Relaxed structures: amorphous Hf58Zr30Al12 oxynitride with 43% N

A learned potential made each cell by melting and quenching, and DFT then relaxed it at 0 K.

A cell of the glass, with its volume free (Al5Hf22N27O35Zr12), relaxed in r2SCAN+rVV10:
101
Lattice="10.7759 0 0 0 10.7759 0 0 0 10.7759" pbc="T T T"
N 8.195 7.17 0.087
N 0.563 2.639 0.3
Hf 4.033 5.059 0.343
Hf 4.936 10.441 0.281
Hf 1.582 9.686 0.595
Hf 6.869 2.397 0.781
N 10.66 5.2 0.754
O 3.053 0.279 0.944
Hf 6.216 7.485 0.89
Hf 9.162 8.872 0.924
O 7.075 9.448 0.981
O 2.231 5.935 1.148
O 8.626 1.449 1.35
N 3.108 3.307 1.311
Hf 8.731 5.574 1.293
N 10.745 10.522 1.44
N 5.55 1.06 1.733
O 4.79 6.212 1.803
O 4.88 8.999 1.781
Zr 1.137 3.851 1.932
O 2.25 8.553 2.104
N 6.374 3.624 2.413
O 7.123 6.517 2.481
Zr 1.056 6.911 2.655
N 9.794 7.39 2.673
O 8.673 9.745 2.808
Zr 6.732 10.534 2.811
Zr 4.54 2.837 2.978
Hf 9.917 0.761 3.121
O 9.048 4.565 3.159
N 0.288 2.459 3.354
Al 5.628 5.805 3.375
Hf 3.702 8.89 3.528
N 1.271 5.154 3.721
Hf 7.664 3.299 3.906
N 7.864 1.207 4.03
Al 9.46 8.76 4.087
N 4.378 4.606 4.178
O 5.577 9.883 4.342
Zr 8.8 6.25 4.364
O 4.83 7.286 4.359
O 2.204 7.669 4.426
O 10.583 10.085 4.451
N 4.902 1.754 4.632
N 2.693 10.264 4.626
O 6.92 5.365 4.701
O 7.899 8.077 4.747
Zr 0.418 3.626 5.036
Hf 3.036 5.854 4.998
O 10.368 7.551 5.265
Hf 3.328 1.058 5.692
Hf 6.53 1.037 5.769
O 7.08 3.129 5.829
O 9.577 4.956 5.833
Zr 6.124 8.42 5.827
Zr 1.247 9.275 5.813
O 1.852 2.427 6.036
O 10.036 2.354 6.255
O 1.506 5.048 6.365
Hf 5.875 4.935 6.479
O 7.174 9.982 6.634
N 3.968 5.841 6.836
Hf 10.678 6.44 7.038
O 4.803 0.594 7.082
O 4.354 8.83 7.072
O 10.604 10.386 7.14
N 6.228 6.914 7.165
O 2.289 10.742 7.239
O 4.607 3.41 7.362
Hf 8.544 3.105 7.465
N 1.252 7.89 7.538
Zr 0.607 1.449 7.636
N 7.219 1.569 7.768
Hf 2.809 4.385 7.788
N 9.299 7.61 8.002
N 7.383 4.765 8.089
Al 3.712 10.146 8.158
Zr 4.402 7.232 8.414
Hf 5.379 2.034 8.624
O 2.144 2.636 8.675
Hf 10.624 9.023 8.682
Hf 7.485 10.378 8.662
O 0.032 5.089 8.81
Hf 7.571 6.971 8.761
N 9.847 2.336 8.906
O 6.381 8.757 9.196
O 3.988 0.751 9.424
N 2.985 5.642 9.392
O 3.635 9.022 9.646
O 1.03 0.219 9.682
Al 6.68 4.582 9.773
N 9.112 10.081 9.812
N 5.679 6.203 10.033
O 6.461 0.731 10.051
Al 10.121 3.867 10.105
Zr 1.093 6.287 10.184
N 5.383 3.362 10.25
Zr 2.442 1.932 10.591
N 0.373 8.175 10.598
Hf 10.032 1.025 10.651
N 8.194 4.041 10.765

A cell of the glass, with its volume free (Al4Hf23N26O35Zr11), relaxed in r2SCAN+rVV10:
99
Lattice="10.7351 0 0 0 10.7351 0 0 0 10.7351" pbc="T T T"
N 3.039 4.08 0.1
Hf 0.807 10.253 0.202
Hf 3.472 8.164 0.442
O 0.24 4.144 0.54
N 7.878 2.953 0.75
O 5.11 9.45 0.863
Hf 4.635 3.139 1.099
N 0.378 1.279 1.266
N 8.036 7.449 1.341
O 10.152 9.167 1.269
O 7.616 10.609 1.265
O 3.05 1.719 1.35
Hf 1.87 5.395 1.379
Hf 7.113 5.423 1.412
Al 7.154 1.55 1.653
N 2.319 9.539 1.728
Hf 9.546 3.315 1.849
Hf 4.07 0.067 2.12
N 3.244 6.853 2.158
Zr 6.599 8.669 2.252
O 5.618 1.557 2.612
N 5.644 4.175 2.576
N 8.705 5.002 2.565
Zr 9.52 10.501 2.733
N 0.586 6.262 2.866
O 8.478 1.676 3.026
Zr 1.539 1.829 2.955
N 2.516 4.181 3.002
N 6.054 6.811 2.987
Zr 9.334 6.914 2.987
Zr 1.735 8.105 3.142
Hf 4.235 5.366 3.448
N 0.052 3.112 3.497
O 5.066 9.645 3.496
O 8.055 9.315 3.646
O 3.076 0.637 3.833
N 0.121 0.614 4.048
O 10.508 8.78 4.05
Hf 6.068 2.821 4.293
Hf 0.918 4.735 4.357
N 2.514 8.747 4.902
Hf 9.638 2.253 5.033
O 4.454 3.675 5.015
Hf 6.563 6.643 4.959
N 8.648 6.754 4.95
Hf 4.157 10.221 5.219
O 6.768 4.62 5.278
O 4.498 6.302 5.288
O 5.404 1.068 5.441
O 7.672 2.269 5.532
Hf 0.958 10.176 5.489
O 9.844 4.229 5.558
Hf 8.724 8.737 5.641
O 1.583 6.078 5.75
O 6.697 8.422 5.952
O 1.684 3.495 6.118
Hf 3.043 7.305 6.391
N 2.562 0.282 6.555
N 10.542 1.254 6.642
O 8.14 10.485 6.639
Hf 8.727 5.456 6.737
Hf 5.123 4.563 6.766
O 10.423 9.277 6.762
O 4.387 8.828 6.903
Zr 6.732 1.174 7.052
Al 1.54 4.863 7.3
Hf 1.554 1.946 7.416
N 6.524 5.996 7.4
O 8.732 7.548 7.449
N 3.361 5.389 7.693
N 10.666 5.763 7.756
O 1.945 8.271 7.782
N 5.668 2.97 7.988
Zr 6.449 7.937 8.046
Zr 9.566 0.225 8.187
O 8.681 3.971 8.234
Zr 0.007 7.751 8.23
Hf 3.323 10.099 8.244
N 5.341 0.03 8.409
O 1.087 3.633 8.715
N 7.907 1.24 8.925
N 2.951 1.475 9.042
Al 4.732 1.753 9.057
O 0.477 0.995 9.291
O 10.205 9.395 9.521
Hf 7.2 3.385 9.586
Zr 9.995 4.952 9.561
Hf 3.962 5.547 9.622
O 4.773 7.457 9.639
N 7.545 8.831 9.571
O 2.466 9.5 9.96
Hf 6.714 10.627 10.016
O 10.146 6.952 10.094
O 8.107 5.224 10.288
Zr 1.704 2.495 10.417
O 2.359 6.597 10.4
O 5.621 4.604 10.549
N 5.613 1.722 10.701
Al 8.987 8.254 10.669

A cell of the glass, with its volume free (Al5Hf22N27O35Zr12), relaxed in r2SCAN+rVV10:
101
Lattice="10.8369 0 0 0 10.8369 0 0 0 10.8369" pbc="T T T"
Zr 7.895 4.14 0.17
Hf 5.335 1.347 0.252
O 0.831 3.391 0.349
O 7.212 6.672 0.321
O 10.417 7.408 0.306
O 3.269 0.431 0.431
O 10.825 0.568 0.436
Zr 2.266 5.011 0.515
N 3.456 3.057 0.577
O 8.357 9.48 0.771
O 9.081 2.696 1.081
Hf 1.972 1.708 1.382
N 6.318 4.467 1.434
N 3.95 5.808 1.463
O 7.383 0.774 1.629
O 3.156 8.624 1.594
O 6.005 8.344 1.891
N 9.097 5.32 1.952
Hf 10.573 3.939 2.093
O 0.3 9.069 2.082
N 1.047 5.546 2.237
O 5.022 1.825 2.291
Hf 4.542 3.883 2.345
Hf 7.386 6.346 2.268
Hf 10.484 7.052 2.38
O 0.008 1.74 2.639
Hf 7.408 9.704 2.573
O 2.367 3.297 2.806
Zr 8.67 1.676 2.906
Hf 4.344 7.347 2.922
N 2.603 0.71 3.242
Hf 2.038 9.568 3.159
N 8.542 7.932 3.261
N 8.721 10.71 3.828
N 6.152 6.425 3.96
Hf 4.372 1.33 4.194
N 10.641 3.72 4.185
N 3.502 5.823 4.223
O 5.992 10.831 4.215
O 4.916 3.372 4.347
Hf 1.73 4.636 4.269
N 3.468 8.672 4.268
N 0.512 7.526 4.364
Zr 0.831 1.596 4.504
O 7.815 2.287 4.634
Hf 9.911 9.156 4.577
O 0.665 10.374 4.587
Al 7.666 6.943 5.009
O 8.888 5.656 5.145
O 2.247 2.726 5.413
Zr 5.115 5.237 5.387
Hf 2.428 7.435 5.492
Zr 7.455 0.421 5.586
Hf 9.14 3.668 5.682
O 8.822 8.02 5.893
O 10.181 1.879 6.027
N 1.544 5.549 6.179
O 4.147 1.129 6.331
Zr 10.522 6.465 6.347
O 9.177 10.343 6.41
O 6.629 6.594 6.526
O 7.327 4.107 6.728
O 4.012 6.69 6.829
O 1.324 8.272 6.946
Al 2.588 1.869 6.998
O 6.497 9.61 6.961
O 4.559 4.09 7.112
O 6.854 1.407 7.271
N 9.942 4.607 7.334
N 1.525 0.414 7.397
Zr 10.395 0.685 7.695
Hf 5.384 7.958 7.75
Zr 2.807 5.128 7.801
Hf 8.612 8.853 7.832
Zr 5.155 0.175 8.001
Hf 8.006 5.687 8.024
Al 2.027 9.552 7.958
Hf 6.123 3.165 8.108
N 3.891 9.397 8.093
N 9.767 7.196 8.167
N 2.055 3.159 8.285
N 7.194 7.746 8.781
Hf 0.06 3.722 8.961
N 4.686 1.921 9.082
N 9.744 2.101 9.052
N 9.41 10.164 9.217
N 6.717 4.742 9.297
O 1.165 5.616 9.482
Al 3.409 3.083 9.582
N 3.716 4.977 9.639
Al 10.47 6.503 9.682
N 1.626 9.209 9.767
O 9.421 5.062 9.866
O 4.874 7.702 9.978
O 7.104 2.218 10.232
N 5.665 10.356 10.17
Hf 8.899 0.996 10.52
Zr 3.513 9.349 10.525
Hf 6.801 8.619 10.581
Zr 5.27 5.762 10.651
Hf 10.774 9.44 10.829

A cell of the glass, with its volume free (Al5Hf23N27O37Zr12), relaxed in r2SCAN+rVV10:
104
Lattice="10.8718 0 0 0 10.8718 0 0 0 10.8718" pbc="T T T"
N 2.15 5.147 0.13
N 1.636 2.217 0.189
O 7.724 4.626 0.196
N 10.714 9.952 0.18
O 9.927 1.612 0.311
N 7.955 9.702 0.28
Zr 6.279 0.239 0.594
O 5.072 4.147 0.637
O 10.15 4.29 0.614
N 6.802 7.008 0.588
N 7.371 1.985 0.894
N 4.541 1.35 1.302
Hf 1.056 8.785 1.331
N 5.361 9.359 1.287
Zr 5.249 6.04 1.517
Zr 9.326 10.821 1.475
N 0.484 6.829 1.645
N 3.315 7.306 1.601
Hf 0.257 2.798 1.678
Hf 7.225 8.41 2.024
Hf 5.956 2.906 2.083
Zr 8.61 5.347 2.051
Hf 2.126 5.653 2.196
O 2.373 10.011 2.541
O 6.699 4.82 2.68
O 1.629 3.721 2.825
O 10.448 9.393 2.789
O 7.699 10.28 2.826
O 8.751 7.211 2.945
Hf 4.206 8.684 2.851
N 10.205 1.366 2.951
Hf 3.665 0.782 3.094
N 5.765 7.384 3.222
O 3.985 5.205 3.259
N 9.606 4.145 3.378
O 7.077 2.064 3.698
O 4.464 2.606 3.653
Zr 0.587 0.084 4.079
O 2.08 1.404 4.13
O 1.548 5.876 4.141
Al 9.827 8.157 4.181
N 4.954 10.557 4.298
Hf 8.984 2.37 4.379
Al 10.846 4.98 4.48
Zr 2.641 3.857 4.812
Hf 5.291 5.898 4.771
O 3.381 8.328 4.792
Hf 7.135 10.509 4.791
O 10.383 6.547 5.248
N 0.536 9.023 5.172
N 8.58 9.044 5.259
Zr 5.485 2.254 5.397
Hf 1.767 7.421 5.481
N 10.328 0.872 5.678
N 0.813 3.939 5.745
N 6.047 4.156 5.683
O 3.53 5.609 5.86
O 7.437 1.316 5.959
O 3.503 2.651 6.161
O 9.112 3.433 6.193
N 5.536 7.299 6.308
Hf 4.489 9.48 6.251
O 8.098 6.02 6.576
N 6.418 9.794 6.593
Hf 10.157 9.805 6.695
Hf 7.524 8.012 6.836
Hf 10.853 2.427 6.946
O 5.052 1.048 7.061
Zr 7.454 4.149 7.162
O 2.961 10.554 7.163
Hf 10.06 5.956 7.27
O 2.311 7.522 7.394
Al 3.33 1.495 7.604
Zr 4.29 6.52 7.742
N 9.751 7.834 7.715
Zr 6.854 0.567 7.941
O 8.584 10.365 8.115
N 1.557 1.998 8.167
O 4.337 8.627 8.416
O 6.185 5.331 8.518
N 0.331 10.05 8.452
O 3.702 4.71 8.603
N 6.992 2.667 8.732
O 8.928 4.837 8.728
O 0.654 5.075 8.662
Hf 2.207 9.324 8.655
O 9.884 2.118 8.755
N 7.26 8.051 8.91
N 3.928 2.241 9.322
Hf 2.152 3.659 9.374
Hf 5.287 3.694 9.549
Hf 9.34 9.045 9.573
O 5.83 10.642 9.573
Hf 7.708 6.216 9.721
Hf 0.472 0.896 9.761
O 4.539 6.791 10.092
Hf 5.707 8.576 10.057
O 2.547 10.675 10.127
Zr 8.569 2.94 10.21
O 1.673 7.893 10.188
O 9.443 7.12 10.42
Zr 0.21 5.919 10.587
Al 2.939 6.801 10.719
Al 3.281 1.319 10.782

A cell of the glass, with its volume free (Al4Hf23N26O35Zr11), relaxed in r2SCAN+rVV10:
99
Lattice="10.7132 0 0 0 10.7132 0 0 0 10.7132" pbc="T T T"
O 2.931 9.61 0.009
N 0.258 8.665 0.428
N 10.371 6.03 0.538
O 5.246 5.638 0.631
O 7.231 3.541 0.664
N 2.197 1.433 0.849
O 7.475 0.269 0.907
O 4.929 2.778 1.027
O 10.413 0.476 1.138
N 10.35 3.2 1.103
O 2.491 4.415 1.116
Zr 6.675 7.29 1.071
Al 4.054 8.778 1.235
Zr 9.007 4.714 1.423
Hf 9.016 9.625 1.509
Zr 1.504 10.154 1.544
Al 5.982 4.277 1.71
Hf 5.874 1.063 1.76
Hf 3.604 6.017 1.788
Hf 0.583 7.225 2.043
Hf 3.042 2.825 2.13
O 4.809 10.13 2.174
N 2.429 8.436 2.297
O 7.199 5.604 2.46
N 7.481 8.564 2.599
Hf 10.65 1.953 2.733
N 4.843 7.453 2.755
N 10.181 8.553 3.042
O 6.781 2.341 3.06
N 4.729 4.425 3.121
N 9.918 5.618 3.21
O 1.988 6.074 3.245
O 9.343 0.278 3.339
O 1.242 0.354 3.525
O 3.994 1.696 3.565
N 1.49 3.094 3.656
O 9.311 2.903 3.847
Hf 5.747 9.202 3.801
Hf 8.606 7.27 3.859
Al 0.862 4.908 3.982
Hf 5.54 5.916 4.444
Zr 2.895 7.904 4.369
Hf 8.122 1.235 4.607
Hf 5.495 2.769 4.573
N 6.321 0.259 4.705
Hf 10.571 9.803 4.789
O 6.516 7.757 4.991
Zr 2.396 1.565 5.102
O 7.668 5.725 5.21
Zr 9.039 4.296 5.309
O 3.915 6.509 5.299
N 4.117 9.454 5.384
N 9.194 8.295 5.587
N 1.337 8.366 5.594
N 0.266 5.392 5.706
N 7.455 2.814 5.802
O 5.265 4.365 5.804
O 4.399 1.87 6.125
N 9.297 0.507 6.183
N 1.466 0.138 6.287
O 2.227 3.151 6.453
Zr 5.372 0.063 6.606
Hf 10.665 7.272 6.77
Hf 7.455 7.88 6.795
Al 2.763 9.401 6.758
O 9.843 3.439 7.07
Zr 4.117 3.707 7.386
Hf 0.926 4.391 7.377
Hf 8.34 2.053 7.533
O 6.752 9.521 7.715
Hf 10.705 10.689 7.744
N 8.72 6.683 7.869
O 5.986 6.89 7.93
O 3.793 10.49 7.942
O 2.953 5.202 8.055
O 3.071 8.041 8.073
O 6.543 1.308 8.309
N 10.707 8.758 8.327
N 0.596 6.201 8.627
Hf 7.307 5.408 8.706
O 7.83 3.499 8.883
N 5.391 4.557 8.882
O 9.565 1.173 8.994
O 4.032 2.406 8.954
Hf 4.278 6.473 9.058
O 1.368 0.43 9.18
O 1.023 3.393 9.231
Hf 1.712 8.295 9.572
Hf 3.297 0.741 9.721
Hf 6.013 2.769 9.771
Hf 9.591 7.367 9.765
Zr 6.611 9.834 9.822
Zr 1.245 5.141 10.312
Zr 0.238 1.884 10.351
O 5.253 0.646 10.488
O 7.912 6.019 10.495
N 2.734 6.735 10.621
N 5.337 8.369 10.574
N 8.12 8.641 10.569

A cell of the glass, with its volume free (Al5Hf22N27O35Zr12), relaxed in r2SCAN+rVV10:
101
Lattice="10.822 0 0 0 10.822 0 0 0 10.822" pbc="T T T"
N 9.639 8.366 0.22
O 6.394 2.106 0.25
O 6.703 4.905 0.278
Al 5.178 9.496 0.259
O 1.531 4.249 0.546
N 3.872 5.812 0.456
Zr 2.817 7.831 0.63
N 3.76 2.729 0.689
Hf 0.137 10.016 0.736
O 9.718 5.389 0.912
O 4.494 0.025 1.346
N 1.158 6.752 1.637
N 4.607 8.2 1.59
Hf 8.117 8.578 1.585
N 1.11 1.092 1.704
Hf 5.345 1.794 1.92
N 1.711 9.283 1.878
Zr 4.014 4.519 2.003
Hf 8.035 4.741 1.984
O 9.221 10.742 2.045
Hf 0.612 4.874 2.269
O 7.742 6.718 2.257
O 6.042 3.734 2.664
N 9.767 3.475 2.758
Hf 2.813 10.794 2.817
Hf 10.361 1.541 2.872
O 9.706 8.292 3.144
O 6.526 0.927 3.287
N 2.339 4.323 3.286
Zr 0.908 7.971 3.322
O 6.979 8.982 3.277
N 3.761 1.793 3.501
N 4.624 5.838 3.487
Zr 4.937 7.944 3.541
N 8.086 4.99 4.1
Hf 7.969 10.579 4.07
O 4.262 9.927 4.159
Al 2.472 2.815 4.32
N 0.327 5.99 4.445
Zr 8.384 7.176 4.366
N 2.785 7.765 4.381
O 9.698 0.682 4.626
O 0.703 2.422 4.621
Hf 6.073 4.72 4.646
N 1.592 10.583 4.564
Zr 2.889 5.76 4.813
Hf 9.764 4.155 4.933
Hf 5.166 1.026 4.977
O 6.459 7.048 5.025
O 8.598 9.062 5.37
Al 0.421 0.825 5.499
N 5.529 2.937 5.683
N 7.041 0.511 5.807
Hf 2.796 9.431 5.759
O 2.794 3.403 6
O 4.627 5.528 5.962
O 9.048 6.404 6.218
N 8.925 3.137 6.492
Hf 0.276 6.656 6.511
O 4.233 0.186 6.565
O 6.872 4.859 6.848
O 2.203 5.983 6.849
O 4.384 8.137 6.76
N 1.054 8.509 6.851
Hf 7.097 2.409 6.998
Zr 8.149 10.053 7.046
O 10.813 4.634 7.063
Zr 6.036 6.806 7.118
N 0.453 1.116 7.315
Hf 4.455 4.102 7.428
Zr 1.379 3.18 7.543
N 6.83 8.778 7.85
Hf 8.735 4.96 7.872
O 2.82 9.642 7.964
Zr 4.927 9.788 8.093
O 7.975 0.917 8.248
Zr 2.942 7.448 8.214
O 9.636 9.417 8.336
Hf 0.871 10.056 8.398
N 4.639 5.99 8.536
N 5.734 2.968 8.599
Hf 9.671 1.849 8.746
N 2.966 3.565 8.838
O 9.898 6.571 8.799
O 7.316 6.379 8.865
O 0.399 3.035 9.336
N 8.512 3.492 9.252
Hf 8.331 8.092 9.318
O 2.614 0.924 9.625
O 1.835 6.384 9.676
O 5.36 10.806 9.73
Hf 4.452 1.848 9.814
N 4.201 8.361 9.773
O 10.677 0.53 10.029
Al 6.882 3.451 10.027
Al 2.753 4.89 10.138
O 1.222 8.91 10.106
Hf 5.559 6.616 10.353
Hf 10.787 6.694 10.658
Zr 1.644 2.186 10.81
N 6.856 8.487 10.801
